Relaxed crystal structures

LiSr7Cu24O32 (Cmm2), relaxed in r2SCAN+U:
{"group": "Cmm2", "cell": {"a": 10.929, "b": 14.055, "c": 10.948}, "sites": [["Li", "2a", 0, 0, 0], ["Sr", "2b", 0, 0.5, 0.0622], ["Sr", "4c", 0.25, 0.25, 0.562], ["Sr", "4d", 0.25, 0, 0.5576], ["Sr", "4e", 0, 0.2443, 0.0607], ["Cu", "4e", 0, 0.1204, 0.3061], ["Cu", "4e", 0, 0.121, 0.8105], ["Cu", "4e", 0, 0.1247, 0.5589], ["Cu", "4e", 0, 0.3752, 0.3097], ["Cu", "4e", 0, 0.3745, 0.5612], ["Cu", "4e", 0, 0.3762, 0.813], ["Cu", "8f", 0.2469, 0.119, 0.0615], ["Cu", "8f", 0.2492, 0.1216, 0.8103], ["Cu", "8f", 0.2492, 0.3713, 0.3111], ["O", "8f", 0.1234, 0.1237, 0.4333], ["O", "8f", 0.1238, 0.1243, 0.686], ["O", "8f", 0.1235, 0.3743, 0.4351], ["O", "8f", 0.1235, 0.375, 0.6879], ["O", "8f", 0.1246, 0.1168, 0.9335], ["O", "8f", 0.126, 0.3757, 0.1863], ["O", "8f", 0.1278, 0.3766, 0.9347], ["O", "8f", 0.1289, 0.1328, 0.1888]]}

Sr7PbCu24O32 (Pmmm), relaxed in r2SCAN+U:
{"group": "Pmmm", "cell": {"a": 7.104, "b": 10.953, "c": 10.977}, "sites": [["Sr", "1a", 0, 0, 0], ["Sr", "1b", 0.5, 0, 0], ["Sr", "1c", 0, 0, 0.5], ["Sr", "2r", 0, 0.5, 0.2501], ["Sr", "2t", 0.5, 0.5, 0.2501], ["Pb", "1d", 0.5, 0, 0.5], ["Cu", "2k", 0.25, 0.5, 0], ["Cu", "2l", 0.2502, 0.5, 0.5], ["Cu", "4w", 0.2488, 0, 0.25], ["Cu", "4y", 0.2504, 0.2495, 0], ["Cu", "4z", 0.2488, 0.2494, 0.5], ["Cu", "8A", 0.2489, 0.2509, 0.2496], ["O", "8A", 0.2441, 0.1264, 0.373], ["O", "8A", 0.2502, 0.1257, 0.1262], ["O", "8A", 0.2502, 0.3744, 0.1236], ["O", "8A", 0.2501, 0.3743, 0.3762]]}

Sr7AgCu24O32 (Cmmm), relaxed in r2SCAN+U:
{"group": "Cmmm", "cell": {"a": 10.943, "b": 14.114, "c": 10.946}, "sites": [["Ag", "2a", 0, 0, 0], ["Sr", "2b", 0.5, 0, 0], ["Sr", "4f", 0.25, 0.25, 0.5], ["Sr", "4h", 0.2498, 0, 0.5], ["Sr", "4i", 0, 0.2463, 0], ["Cu", "4j", 0, 0.1249, 0.5], ["Cu", "4j", 0, 0.3745, 0.5], ["Cu", "8n", 0, 0.1203, 0.247], ["Cu", "8n", 0, 0.3762, 0.2486], ["Cu", "8p", 0.2478, 0.1204, 0], ["Cu", "16r", 0.2497, 0.3738, 0.2509], ["O", "16r", 0.1236, 0.1237, 0.3734], ["O", "16r", 0.1236, 0.3748, 0.3739], ["O", "16r", 0.1267, 0.3768, 0.1262], ["O", "16r", 0.1279, 0.1295, 0.1278]]}

Sr7Cu24CdO32 (Cmmm), relaxed in r2SCAN+U:
{"group": "Cmmm", "cell": {"a": 10.96, "b": 13.978, "c": 10.938}, "sites": [["Sr", "2a", 0, 0, 0], ["Sr", "4f", 0.25, 0.25, 0.5], ["Sr", "4h", 0.2492, 0, 0.5], ["Sr", "4i", 0, 0.2547, 0], ["Cu", "4j", 0, 0.1252, 0.5], ["Cu", "4j", 0, 0.3763, 0.5], ["Cu", "8n", 0, 0.1259, 0.2491], ["Cu", "8n", 0, 0.3823, 0.2488], ["Cu", "8p", 0.2493, 0.3803, 0], ["Cu", "16r", 0.2494, 0.3775, 0.2499], ["Cd", "2b", 0.5, 0, 0], ["O", "16r", 0.1237, 0.1257, 0.3739], ["O", "16r", 0.1237, 0.3768, 0.3738], ["O", "16r", 0.1247, 0.3826, 0.1241], ["O", "16r", 0.1268, 0.1259, 0.1256]]}

Sr7Cu24PdO32 (Cmm2), relaxed in r2SCAN+U:
{"group": "Cmm2", "cell": {"a": 10.937, "b": 14.057, "c": 10.992}, "sites": [["Pd", "2a", 0, 0, 0.956], ["Sr", "2b", 0, 0.5, 0.0619], ["Sr", "4c", 0.25, 0.25, 0.5602], ["Sr", "4d", 0.2503, 0, 0.5548], ["Sr", "4e", 0, 0.2465, 0.0667], ["Cu", "4e", 0, 0.1204, 0.3047], ["Cu", "4e", 0, 0.1345, 0.8027], ["Cu", "4e", 0, 0.1245, 0.5569], ["Cu", "4e", 0, 0.3774, 0.3106], ["Cu", "4e", 0, 0.3753, 0.562], ["Cu", "4e", 0, 0.3752, 0.8138], ["Cu", "8f", 0.247, 0.1193, 0.0637], ["Cu", "8f", 0.2491, 0.1184, 0.8089], ["Cu", "8f", 0.2486, 0.3703, 0.3117], ["O", "8f", 0.1231, 0.1225, 0.4329], ["O", "8f", 0.1257, 0.1284, 0.6833], ["O", "8f", 0.1232, 0.3752, 0.4362], ["O", "8f", 0.1232, 0.3754, 0.6881], ["O", "8f", 0.121, 0.1129, 0.9356], ["O", "8f", 0.1252, 0.3771, 0.1864], ["O", "8f", 0.1303, 0.3764, 0.935], ["O", "8f", 0.1305, 0.1384, 0.1896]]}

SrCu3O4 (Cmmm), relaxed in HSE06:
{"group": "Cmmm", "cell": {"a": 5.483, "b": 10.945, "c": 3.592}, "sites": [["Sr", "2a", 0, 0, 0], ["Cu", "2c", 0.5, 0, 0.5], ["Cu", "4j", 0, 0.2491, 0.5], ["O", "8q", 0.2533, 0.1258, 0.5]]}

Sr7Cu24PtO32 (Cmm2), relaxed in r2SCAN+U:
{"group": "Cmm2", "cell": {"a": 10.934, "b": 14.08, "c": 11}, "sites": [["Pt", "2a", 0, 0, 0.9513], ["Sr", "2b", 0, 0.5, 0.0617], ["Sr", "4c", 0.25, 0.25, 0.56], ["Sr", "4d", 0.2502, 0, 0.5546], ["Sr", "4e", 0, 0.2472, 0.0671], ["Cu", "4e", 0, 0.1208, 0.3042], ["Cu", "4e", 0, 0.137, 0.8006], ["Cu", "4e", 0, 0.1249, 0.5561], ["Cu", "4e", 0, 0.378, 0.3108], ["Cu", "4e", 0, 0.3755, 0.5621], ["Cu", "4e", 0, 0.3755, 0.8139], ["Cu", "8f", 0.2468, 0.1191, 0.064], ["Cu", "8f", 0.2489, 0.1182, 0.8086], ["Cu", "8f", 0.2482, 0.3697, 0.3118], ["O", "8f", 0.123, 0.1224, 0.4324], ["O", "8f", 0.1262, 0.1295, 0.6822], ["O", "8f", 0.1231, 0.3755, 0.4365], ["O", "8f", 0.1232, 0.3756, 0.6881], ["O", "8f", 0.12, 0.1124, 0.936], ["O", "8f", 0.1251, 0.3774, 0.1864], ["O", "8f", 0.1308, 0.3768, 0.935], ["O", "8f", 0.1312, 0.1399, 0.19]]}
